Relaxed structures from a DFT study of O on Te's site at the perfect screw dislocation in CdTe (F-43m)

They can include metastable forms and reference structures, such as a clean host or a free molecule. Learned potentials proposed many of the starting structures, and made any amorphous part.

The defect in the dipole's cell (Cd288OTe287), relaxed in r2SCAN:
576
Lattice="24.4714 -22.6404 2.3182 23.7863 22.6404 -2.3204 0 0 18.5481" pbc="T T T"
Te 14.269 10.815 -1.103
Cd 33.034 11.834 -0.912
Cd 30.351 8.052 -0.809
Cd 16.952 11.704 -0.793
Te 27.674 7.102 -0.666
Te 30.353 10.89 -0.729
Te 16.973 14.532 -0.689
Cd 22.293 7.985 -0.648
Te 22.3 10.823 -0.642
Cd 24.969 11.791 -0.619
Te 24.959 14.626 -0.461
Cd 19.623 15.514 -0.491
Cd 27.629 15.591 -0.52
Te 19.559 18.338 -0.179
Te 27.564 18.422 -0.234
Cd 22.212 19.322 -0.139
Te 2.272 -0.472 0.224
Cd 45.136 0.424 0.327
Cd 4.929 0.506 0.28
Cd 14.45 -3.309 0.484
Te 42.479 -0.562 0.458
Te 10.294 -0.442 0.509
Te 4.894 3.334 0.548
Te 36.135 -4.197 0.67
Cd 37.094 0.356 0.849
Cd 39.748 4.174 0.776
Cd 7.559 4.288 0.752
Te 7.564 7.122 0.809
Cd 36.106 -7.007 1.009
Te 37.079 3.209 1.014
Te 39.735 7.017 0.969
Cd 10.249 8.026 1.087
Cd 34.379 8.013 1.22
Cd 12.926 11.788 1.186
Te 12.94 3.248 1.294
Cd 11.915 -6.97 1.405
Cd 12.916 0.412 1.401
Te 15.606 7.018 1.372
Te 34.37 10.856 1.379
Cd 15.625 4.178 1.544
Cd 31.728 4.218 1.468
Te 31.706 7.068 1.471
Te 18.292 10.781 1.541
Te 9.245 -7.964 1.608
Cd 18.286 7.946 1.573
Cd 28.994 11.829 1.599
Te 11.927 -4.134 1.726
Te 34.449 -0.47 1.73
Te 20.982 3.256 1.734
Te 29.042 3.319 1.726
Te 23.646 7.064 1.676
Cd 26.317 8.03 1.652
Te 26.322 10.867 1.693
Cd 20.96 11.745 1.684
Cd 23.649 4.228 1.788
Te 20.954 14.579 1.83
Te 28.987 14.665 1.781
Cd 38.599 -3.382 1.937
Te 18.345 -0.559 1.858
Cd 23.616 15.553 1.877
Cd 6.443 -3.24 1.98
Cd 21.006 0.423 1.975
Cd 29.081 0.491 1.965
Te 26.417 -0.477 2.052
Cd 26.211 19.356 2.118
Te 23.548 18.381 2.169
Te 23.913 -4.261 2.477
Cd 18.518 -3.345 2.517
Cd 26.583 -3.29 2.478
Te 46.52 -0.506 2.612
Te 6.278 -0.448 2.583
Cd 0.922 0.47 2.566
Te 31.957 -4.201 2.664
Cd 23.996 -18.417 2.832
Cd 23.96 -7.089 2.778
Te 15.867 -4.301 2.807
Cd 34.598 -3.189 2.752
Cd 41.084 0.356 2.826
Cd 8.924 0.532 2.833
Te 21.328 -19.384 2.898
Te 26.672 -11.777 2.949
Te 21.294 -8.058 2.854
Te 29.346 -7.979 2.861
Te 23.994 -15.581 2.962
Cd 26.664 -14.615 2.973
Cd 21.301 -10.894 2.978
Cd 29.345 -10.817 3.032
Cd 32.031 -7.042 2.993
Cd 18.626 -14.684 3.083
Te 18.628 -11.845 3.145
Cd 15.921 -7.123 3.106
Te 38.445 -0.669 3.094
Te 41.089 3.208 3.069
Te 8.916 3.356 3.082
Te 34.716 -11.773 3.262
Cd 35.735 4.211 3.35
Cd 38.399 8 3.309
Te 37.408 -8.018 3.373
Te 11.589 7.06 3.434
Cd 13.256 -10.826 3.498
Te 35.723 7.055 3.516
Te 14.259 10.832 3.541
Cd 11.591 4.218 3.58
Te 13.253 -7.983 3.677
Cd 14.268 7.992 3.667
Cd 33.035 11.837 3.719
Te 33.053 3.351 3.818
Cd 30.354 8.049 3.787
Cd 16.94 11.73 3.843
Cd 40.07 -7.144 3.915
Te 14.306 -0.654 3.852
Te 16.954 3.215 3.896
Te 19.629 7.011 3.906
Te 30.356 10.888 3.892
Te 16.934 14.563 3.933
Cd 7.88 -7.03 3.953
Cd 33.056 0.527 4.012
Cd 19.628 4.172 4.043
Cd 27.68 4.263 4.035
Te 27.679 7.099 3.957
Cd 22.299 7.981 3.996
Te 22.303 10.819 4.007
Cd 24.973 11.787 4.024
Cd 16.951 0.366 4.135
Te 25.012 3.297 4.109
Cd 19.598 15.516 4.147
Cd 27.63 15.591 4.124
Te 40.034 -4.324 4.238
Cd 10.452 -3.181 4.18
Te 24.961 14.623 4.187
Te 7.807 -4.19 4.264
Te 22.382 -0.511 4.317
Te 30.409 -0.445 4.318
Cd 25.043 0.467 4.34
Te 27.56 18.421 4.419
Cd 42.68 -3.351 4.471
Te 19.53 18.341 4.473
Cd 22.19 19.319 4.507
Te 19.873 -4.3 4.847
Te 27.91 -4.223 4.844
Cd 22.529 -3.322 4.761
Cd 30.568 -3.233 4.919
Te 2.276 -0.469 4.866
Cd 4.933 0.51 4.92
Cd 45.16 0.427 4.962
Te 25.355 -19.34 5.139
Te 25.309 -8.02 5.111
Cd 14.456 -3.306 5.122
Te 42.502 -0.558 5.09
Te 10.295 -0.438 5.15
Cd 19.97 -18.462 5.237
Cd 28.02 -18.371 5.189
Cd 19.944 -7.124 5.169
Cd 27.977 -7.053 5.154
Te 36.095 -4.153 5.212
Te 4.898 3.337 5.187
Te 28.018 -15.536 5.294
Cd 22.642 -14.66 5.287
Te 22.648 -11.821 5.297
Cd 25.318 -10.857 5.261
Te 19.971 -15.621 5.391
Cd 30.69 -14.578 5.432
Te 30.698 -11.74 5.367
Te 17.276 -8.066 5.416
Te 33.38 -7.956 5.359
Cd 39.76 4.191 5.409
Cd 7.562 4.294 5.39
Te 7.565 7.129 5.446
Cd 17.281 -10.901 5.474
Cd 37.063 0.416 5.485
Cd 33.38 -10.8 5.553
Cd 36.052 -6.979 5.619
Te 37.077 3.253 5.643
Te 39.737 7.032 5.605
Cd 10.249 8.034 5.725
Te 14.599 -11.799 5.789
Cd 12.916 11.829 5.822
Te 12.941 3.255 5.936
Cd 34.386 8.036 5.856
Cd 11.919 -6.969 6.038
Cd 12.918 0.418 6.04
Te 15.596 7.044 6.023
Te 34.375 10.877 6.016
Cd 31.672 4.328 6.115
Te 31.692 7.153 6.113
Te 9.248 -7.961 6.241
Cd 15.621 4.2 6.187
Cd 18.283 7.958 6.209
Te 18.28 10.795 6.175
Cd 29.009 11.814 6.233
Te 23.662 7.055 6.313
Cd 26.333 8.021 6.286
Te 26.335 10.858 6.328
Cd 20.952 11.752 6.324
Te 11.933 -4.132 6.361
Te 34.422 -0.427 6.352
Te 20.996 3.25 6.375
Te 29.021 3.345 6.365
Cd 23.665 4.218 6.426
Te 28.997 14.653 6.415
Cd 38.584 -3.34 6.531
Te 18.356 -0.561 6.497
Te 20.935 14.586 6.469
Cd 23.601 15.555 6.515
Cd 6.439 -3.238 6.624
Cd 21.02 0.417 6.616
Cd 29.035 0.519 6.601
Te 26.384 -0.466 6.689
Te 23.515 18.381 6.824
Cd 26.182 19.353 6.763
Te 23.853 -4.271 7.11
Cd 26.497 -3.279 7.099
Cd 18.532 -3.347 7.158
Te 6.278 -0.444 7.224
Cd 0.922 0.47 7.207
Te 31.925 -4.181 7.293
Cd 34.566 -3.163 7.306
Te 46.519 -0.507 7.258
Cd 23.958 -7.097 7.42
Te 15.876 -4.295 7.446
Cd 41.11 0.374 7.444
Te 21.337 -19.381 7.535
Cd 24.005 -18.413 7.47
Te 21.29 -8.059 7.493
Te 29.333 -7.976 7.497
Cd 8.924 0.54 7.473
Te 23.998 -15.578 7.6
Cd 26.668 -14.613 7.612
Te 26.672 -11.775 7.588
Cd 21.301 -10.894 7.619
Cd 32.005 -7.024 7.637
Cd 18.629 -14.676 7.723
Cd 29.345 -10.816 7.671
Cd 15.926 -7.116 7.743
Te 38.456 -0.642 7.682
Te 41.093 3.22 7.703
Te 8.918 3.366 7.722
Te 18.627 -11.839 7.784
Te 34.715 -11.765 7.898
Cd 38.404 8.013 7.946
Te 37.37 -7.968 7.998
Cd 35.733 4.24 7.986
Cd 13.262 -10.813 8.135
Te 11.588 7.08 8.075
Cd 11.592 4.234 8.218
Te 35.725 7.079 8.154
Te 14.225 10.899 8.202
Te 13.257 -7.972 8.314
Cd 14.254 8.05 8.31
Te 33.028 3.445 8.435
Cd 33.041 11.838 8.364
Te 14.309 -0.653 8.488
Te 16.96 3.212 8.524
Te 19.634 7.015 8.535
Cd 30.355 8.059 8.465
Te 30.36 10.897 8.544
Cd 16.928 11.74 8.478
Cd 40.042 -7.121 8.551
Cd 7.886 -7.033 8.589
Cd 32.99 0.642 8.571
Te 27.682 7.105 8.607
Cd 22.306 7.978 8.626
Te 22.311 10.816 8.633
Te 16.912 14.575 8.559
Cd 19.633 4.175 8.675
Cd 27.683 4.271 8.693
Cd 24.981 11.783 8.654
Cd 10.46 -3.18 8.813
Cd 16.956 0.363 8.768
Te 25.018 3.297 8.759
Te 24.967 14.618 8.811
Cd 19.578 15.531 8.786
Cd 27.637 15.584 8.752
Te 39.965 -4.298 8.876
Te 7.815 -4.192 8.897
Te 30.384 -0.426 8.937
Te 22.387 -0.512 8.967
Cd 25.046 0.467 9.003
Te 27.569 18.415 9.041
Cd 42.632 -3.354 9.118
Te 19.446 18.349 9.144
Cd 22.12 19.312 9.156
Cd 22.54 -3.321 9.431
Te 19.881 -4.296 9.496
Te 27.808 -4.241 9.459
Cd 30.421 -3.228 9.485
Te 2.27 -0.471 9.509
Cd 45.144 0.425 9.602
Cd 4.928 0.512 9.56
Te 42.481 -0.556 9.728
Te 25.357 -19.34 9.779
Cd 28.022 -18.369 9.828
Te 25.309 -8.023 9.754
Cd 19.945 -7.12 9.809
Cd 27.983 -7.067 9.805
Te 36.074 -4.119 9.802
Cd 14.46 -3.305 9.76
Te 10.297 -0.439 9.784
Te 4.899 3.341 9.827
Cd 19.978 -18.457 9.872
Te 28.02 -15.533 9.934
Cd 22.647 -14.659 9.926
Te 22.65 -11.82 9.936
Cd 25.321 -10.859 9.903
Te 19.975 -15.617 10.028
Te 30.695 -11.733 10.008
Te 33.369 -7.951 9.987
Cd 39.762 4.202 10.046
Cd 7.562 4.305 10.029
Cd 30.691 -14.572 10.071
Cd 17.284 -10.895 10.114
Te 17.277 -8.061 10.055
Cd 37.131 0.431 10.075
Te 7.571 7.142 10.085
Cd 33.378 -10.797 10.19
Te 39.74 7.04 10.242
Cd 36.025 -6.957 10.273
Te 37.079 3.266 10.269
Te 14.601 -11.788 10.428
Cd 10.252 8.061 10.368
Cd 34.388 8.026 10.508
Cd 12.882 11.948 10.484
Te 12.942 3.256 10.568
Te 15.606 7.036 10.63
Cd 11.922 -6.966 10.678
Cd 12.919 0.419 10.675
Te 34.375 10.868 10.661
Cd 15.625 4.193 10.811
Cd 31.699 4.289 10.819
Te 31.701 7.124 10.776
Cd 18.286 7.963 10.837
Te 18.286 10.799 10.797
Te 9.251 -7.96 10.881
Te 34.394 -0.18 10.907
Cd 26.328 8.025 10.93
Cd 20.958 11.75 10.947
Cd 29.005 11.822 10.879
Te 11.935 -4.13 10.999
Te 20.993 3.253 11.011
Te 29.031 3.344 11.019
Te 23.658 7.059 10.952
Te 26.332 10.862 10.968
Cd 34.016 -2.904 11.137
Te 18.355 -0.561 11.134
Cd 23.661 4.224 11.067
Te 20.946 14.584 11.083
Te 28.995 14.659 11.054
Cd 23.611 15.549 11.14
Cd 38.548 -3.293 11.196
Cd 6.446 -3.24 11.253
Te 26.406 -0.471 11.343
Cd 21.016 0.42 11.258
Cd 29.056 0.52 11.256
Te 23.536 18.378 11.423
Cd 26.2 19.354 11.381
Te 23.893 -4.259 11.771
Cd 18.529 -3.347 11.8
Cd 26.555 -3.279 11.808
Cd 0.906 0.467 11.847
Te 31.74 -4.23 11.864
Te 46.498 -0.51 11.9
Te 6.279 -0.447 11.858
Cd 24.003 -18.415 12.109
Te 21.293 -8.054 12.132
Te 29.358 -7.97 12.146
Cd 23.959 -7.087 12.061
Te 15.874 -4.297 12.086
Cd 41.077 0.368 12.086
Cd 8.924 0.537 12.106
Te 21.334 -19.382 12.173
Te 24.002 -15.578 12.239
Te 26.681 -11.772 12.228
Cd 26.672 -14.611 12.253
Cd 21.304 -10.889 12.257
Cd 29.352 -10.809 12.322
Cd 32.062 -7.076 12.322
Te 38.413 -0.624 12.329
Te 41.084 3.215 12.338
Cd 18.634 -14.673 12.361
Te 18.631 -11.836 12.422
Cd 15.926 -7.119 12.384
Te 8.918 3.362 12.355
Te 34.715 -11.732 12.541
Cd 38.4 7.996 12.591
Te 37.3 -7.831 12.712
Cd 35.747 4.197 12.65
Te 11.591 7.072 12.704
Cd 13.261 -10.817 12.778
Te 35.727 7.042 12.798
Te 14.254 10.861 12.775
Cd 11.591 4.229 12.851
Cd 14.267 8.019 12.919
Te 13.257 -7.976 12.954
Cd 33.037 11.836 13.004
Te 14.307 -0.655 13.122
Te 33.062 3.343 13.122
Cd 30.353 8.055 13.11
Cd 16.936 11.756 13.1
Cd 40.028 -7.105 13.17
Cd 7.886 -7.032 13.227
Te 16.957 3.212 13.156
Te 19.63 7.017 13.167
Te 27.678 7.104 13.248
Te 30.357 10.893 13.185
Te 16.93 14.585 13.175
Cd 19.628 4.178 13.309
Cd 27.68 4.269 13.341
Cd 22.299 7.983 13.263
Te 22.305 10.821 13.268
Cd 24.975 11.786 13.292
Cd 10.459 -3.181 13.449
Cd 16.952 0.364 13.404
Cd 33.05 0.519 13.369
Te 25.014 3.299 13.397
Te 24.965 14.621 13.447
Cd 19.595 15.522 13.405
Cd 27.634 15.588 13.39
Te 7.814 -4.192 13.533
Te 39.793 -4.311 13.576
Te 22.389 -0.51 13.605
Te 30.405 -0.437 13.601
Cd 25.05 0.47 13.644
Te 19.513 18.349 13.694
Te 27.566 18.418 13.673
Cd 42.473 -3.364 13.785
Cd 22.175 19.32 13.753
Te 19.882 -4.297 14.134
Te 27.943 -4.212 14.141
Cd 22.539 -3.319 14.071
Te 2.27 -0.473 14.14
Cd 45.108 0.406 14.242
Cd 4.927 0.509 14.192
Cd 30.608 -3.205 14.263
Te 25.356 -19.34 14.418
Te 25.318 -8.013 14.388
Cd 19.944 -7.122 14.449
Cd 27.987 -7.045 14.44
Cd 14.456 -3.306 14.398
Te 42.437 -0.564 14.377
Te 10.296 -0.44 14.419
Cd 19.97 -18.462 14.51
Cd 28.022 -18.358 14.465
Cd 25.324 -10.851 14.539
Te 4.895 3.337 14.46
Te 28.039 -15.519 14.571
Cd 22.645 -14.658 14.563
Te 22.653 -11.818 14.573
Te 30.752 -11.691 14.645
Te 33.537 -7.825 14.65
Te 19.973 -15.621 14.666
Cd 30.71 -14.535 14.708
Te 17.276 -8.067 14.694
Cd 39.753 4.162 14.697
Cd 7.559 4.296 14.661
Te 7.566 7.132 14.718
Cd 17.28 -10.903 14.753
Cd 33.432 -10.681 14.834
Cd 37.071 0.347 14.828
Te 37.079 3.19 14.928
Te 39.733 7.007 14.882
Cd 10.247 8.044 14.994
Te 14.599 -11.803 15.068
Cd 36.216 -6.606 15.072
Cd 34.387 8.015 15.142
Cd 12.937 11.789 15.098
Te 12.94 3.252 15.203
Cd 11.919 -6.968 15.317
Cd 12.917 0.416 15.31
Te 15.601 7.032 15.263
Te 34.373 10.858 15.296
Cd 15.623 4.191 15.445
Te 31.702 7.106 15.412
Te 18.284 10.798 15.425
Te 9.248 -7.962 15.52
O 36.424 -4.534 15.536
Te 34.481 -0.707 15.527
Cd 31.708 4.272 15.458
Cd 18.281 7.962 15.47
Cd 28.999 11.822 15.517
Te 11.932 -4.132 15.637
Te 20.987 3.255 15.647
Te 23.651 7.062 15.588
Cd 26.321 8.027 15.568
Te 26.325 10.865 15.606
Cd 20.953 11.753 15.584
Te 29.033 3.334 15.658
Cd 23.654 4.226 15.704
Te 20.947 14.587 15.718
Te 28.99 14.66 15.692
Te 18.352 -0.562 15.769
Cd 23.612 15.555 15.776
Cd 6.444 -3.241 15.889
Cd 21.012 0.422 15.892
Cd 29.062 0.509 15.919
Cd 38.327 -3.691 16.035
Te 26.409 -0.474 15.98
Cd 26.202 19.355 16.017
Te 23.538 18.383 16.054
Te 23.903 -4.261 16.402
Cd 18.526 -3.347 16.436
Cd 26.567 -3.288 16.431
Te 32.082 -4.2 16.532
Cd 34.839 -3.49 16.456
Te 46.502 -0.509 16.526
Te 6.277 -0.449 16.492
Cd 0.908 0.465 16.477
Cd 23.988 -18.423 16.744
Cd 23.961 -7.089 16.696
Te 15.872 -4.3 16.723
Cd 41.009 0.299 16.749
Cd 8.923 0.533 16.742
Te 21.319 -19.397 16.811
Te 21.294 -8.058 16.769
Te 29.353 -7.978 16.771
Cd 43.733 4.155 16.827
Te 23.996 -15.585 16.874
Cd 26.667 -14.615 16.884
Te 26.681 -11.776 16.86
Cd 21.299 -10.894 16.893
Cd 29.356 -10.818 16.943
Cd 32.029 -7.047 16.899
Cd 18.622 -14.688 16.999
Cd 15.922 -7.121 17.02
Te 38.393 -0.796 17.02
Te 41.068 3.164 16.987
Te 8.915 3.357 16.99
Te 18.627 -11.848 17.059
Te 34.722 -11.754 17.167
Cd 38.393 7.985 17.223
Te 37.448 -8.023 17.301
Cd 35.733 4.181 17.278
Te 11.587 7.062 17.339
Cd 13.258 -10.822 17.414
Te 35.721 7.027 17.431
Cd 11.588 4.22 17.488
Te 13.254 -7.981 17.591
Cd 14.27 7.978 17.573
Te 33.081 3.218 17.703
Te 14.304 -0.657 17.758
Te 16.952 3.212 17.793
Te 19.623 7.019 17.804
Cd 40.095 -7.166 17.865
Cd 7.881 -7.033 17.865
Cd 33.156 0.355 17.856
Cd 19.622 4.179 17.945
Cd 16.948 0.364 18.039
Te 25.009 3.299 18.031
Cd 27.675 4.267 17.971
Cd 10.455 -3.183 18.087
Te 40.07 -4.353 18.192
Te 7.81 -4.193 18.17
Te 22.385 -0.511 18.238
Te 30.452 -0.468 18.217
Cd 25.045 0.469 18.274
Cd 42.701 -3.346 18.376
Te 27.98 -4.221 18.746
Cd 22.542 -3.321 18.699
Te 19.883 -4.297 18.768
Cd 30.666 -3.253 18.812
Te 25.321 -8.017 19.022
Te 25.349 -19.344 19.05
Cd 28.015 -18.373 19.1
Cd 19.942 -7.123 19.082
Cd 27.992 -7.05 19.071
Te 28.018 -15.537 19.206
Cd 22.635 -14.667 19.196
Te 22.651 -11.826 19.207
Cd 25.322 -10.856 19.171
Te 19.965 -15.64 19.301
Cd 30.69 -14.577 19.345
Te 30.706 -11.74 19.28
Te 17.275 -8.07 19.329
Te 33.408 -7.955 19.261
Cd 17.276 -10.907 19.387
Cd 33.388 -10.791 19.465
Te 14.596 -11.812 19.701
